Relaxed surfaces of RuIrSi2Mg2 (P-4m2)

Miller indices refer to the conventional cell with roughly a = 4.0 Å, c = 6.0 Å. A slab's termination, or an adsorbate's site, needn't be the most stable one. Unless it was free, the lattice is the bulk crystal's, which may come from another functional.

A (001) slab (2 Ir, 4 Mg, 2 Ru and 4 Si atoms), relaxed in RPBE:
12
Lattice="4.1335 0 0 0 4.1335 0 0 0 24.3991" pbc="T T F"
Mg 0 2.067 7.343
Si 2.067 0 7.89
Ru 0 0 9.181
Ir 2.067 2.067 9.192
Si 0 2.067 10.495
Mg 2.067 0 11.163
Mg 0 2.067 13.236
Si 2.067 0 13.905
Ru 0 0 15.218
Ir 2.067 2.067 15.207
Si 0 2.067 16.509
Mg 2.067 0 17.056

A (001) slab with H added as an adsorbate (1 H, 4 Ir, 8 Mg, 4 Ru and 8 Si atoms), relaxed in RPBE with the first 14 atoms held:
25
Lattice="4.1335 4.1335 0 -4.1335 4.1335 0 0 0 24.3991" pbc="T T F"
Mg 0 2.067 6.093
Mg 0 6.2 6.093
Si -2.067 4.133 6.64
Si 2.067 4.133 6.64
Ru 0 0 7.931
Ir -2.067 2.067 7.942
Ir 2.067 2.067 7.942
Ru 0 4.133 7.931
Si 0 2.067 9.245
Si 0 6.2 9.245
Mg -2.067 4.133 9.913
Mg 2.067 4.133 9.913
Mg 0 2.067 11.986
Mg 0 6.2 11.986
Si -2.066 4.129 12.667
Si 2.068 4.14 12.667
Ru -0.001 4.137 13.983
Ir -2.058 6.201 13.981
Ir 2.057 6.2 13.999
Ru 0 8.264 13.984
Si 0.004 2.067 15.278
Si -0.003 6.201 15.253
Mg -2.069 4.137 15.781
Mg 2.066 4.13 15.781
H -0.035 6.189 16.804

A (001) slab with H added as an adsorbate (1 H, 4 Ir, 8 Mg, 4 Ru and 8 Si atoms), relaxed in RPBE with the first 14 atoms held:
25
Lattice="4.1335 4.1335 0 -4.1335 4.1335 0 0 0 24.3991" pbc="T T F"
Mg 0 2.067 6.093
Mg 0 6.2 6.093
Si -2.067 4.133 6.64
Si 2.067 4.133 6.64
Ru 0 0 7.931
Ir -2.067 2.067 7.942
Ir 2.067 2.067 7.942
Ru 0 4.133 7.931
Si 0 2.067 9.245
Si 0 6.2 9.245
Mg -2.067 4.133 9.913
Mg 2.067 4.133 9.913
Mg 0 2.067 11.986
Mg 0 6.2 11.986
Si -2.067 4.133 12.645
Si 2.067 4.133 12.655
Ir -2.067 2.077 13.951
Ru -4.124 4.133 13.975
Ru -0.009 4.133 13.975
Ir -2.067 6.19 13.951
Si 0 2.067 15.191
Si 0 6.2 15.191
Mg 2.067 4.133 15.8
Mg -2.067 4.133 16.095
H -2.067 4.133 17.835

A (001) slab with CO added as an adsorbate (1 C, 4 Ir, 8 Mg, 1 O, 4 Ru and 8 Si atoms), relaxed in RPBE with the first 14 atoms held:
26
Lattice="4.1335 4.1335 0 -4.1335 4.1335 0 0 0 24.3991" pbc="T T F"
Mg 0 2.067 6.093
Mg 0 6.2 6.093
Si -2.067 4.133 6.64
Si 2.067 4.133 6.64
Ru 0 0 7.931
Ir -2.067 2.067 7.942
Ir 2.067 2.067 7.942
Ru 0 4.133 7.931
Si 0 2.067 9.245
Si 0 6.2 9.245
Mg -2.067 4.133 9.913
Mg 2.067 4.133 9.913
Mg 0 2.067 11.986
Mg 0 6.2 11.986
Si -2.083 4.125 12.662
Si 2.096 4.122 12.673
Ru 0.003 4.139 13.89
Ir -2.066 2.066 13.971
Ru -4.125 4.141 14.031
Ir -2.071 6.194 13.979
Si -0.007 2.1 15.213
Si 0 6.174 15.203
Mg 2.088 4.115 15.915
Mg -2.018 4.097 15.964
C -0.152 3.284 16.905
O 0.886 3.595 17.54

A (001) slab with CO added as an adsorbate (1 C, 4 Ir, 8 Mg, 1 O, 4 Ru and 8 Si atoms), relaxed in RPBE with the first 14 atoms held:
26
Lattice="4.1335 4.1335 0 -4.1335 4.1335 0 0 0 24.3991" pbc="T T F"
Mg 0 2.067 6.093
Mg 0 6.2 6.093
Si -2.067 4.133 6.64
Si 2.067 4.133 6.64
Ru 0 0 7.931
Ir -2.067 2.067 7.942
Ir 2.067 2.067 7.942
Ru 0 4.133 7.931
Si 0 2.067 9.245
Si 0 6.2 9.245
Mg -2.067 4.133 9.913
Mg 2.067 4.133 9.913
Mg 0 2.067 11.986
Mg 0 6.2 11.986
Si 2.063 4.115 12.661
Si -2.077 4.164 12.671
Ir -2.062 2.069 13.887
Ru -0.004 0.004 13.99
Ru 0 4.129 13.969
Ir -2.051 6.21 14.016
Si -0.014 2.073 15.203
Si 0.043 6.192 15.22
Mg -2.08 4.143 15.907
Mg 2.024 4.184 15.959
C 1.233 6.043 16.965
O -2.569 2.946 17.574

A (001) slab with CO added as an adsorbate (1 C, 4 Ir, 8 Mg, 1 O, 4 Ru and 8 Si atoms), relaxed in RPBE with the first 14 atoms held:
26
Lattice="4.1335 4.1335 0 -4.1335 4.1335 0 0 0 24.3991" pbc="T T F"
Mg 0 2.067 6.093
Mg 0 6.2 6.093
Si -2.067 4.133 6.64
Si 2.067 4.133 6.64
Ru 0 0 7.931
Ir -2.067 2.067 7.942
Ir 2.067 2.067 7.942
Ru 0 4.133 7.931
Si 0 2.067 9.245
Si 0 6.2 9.245
Mg -2.067 4.133 9.913
Mg 2.067 4.133 9.913
Mg 0 2.067 11.986
Mg 0 6.2 11.986
Si -2.067 4.138 12.653
Si 2.067 4.128 12.659
Ir -2.067 2.07 13.941
Ru -4.125 4.133 13.976
Ru -0.008 4.133 13.976
Ir -2.067 6.197 13.97
Si -0.009 2.064 15.245
Si 0.009 6.198 15.245
Mg 2.067 4.146 15.8
Mg -2.067 4.126 15.854
C -2.067 3.354 17.944
O -2.067 2.966 19.03
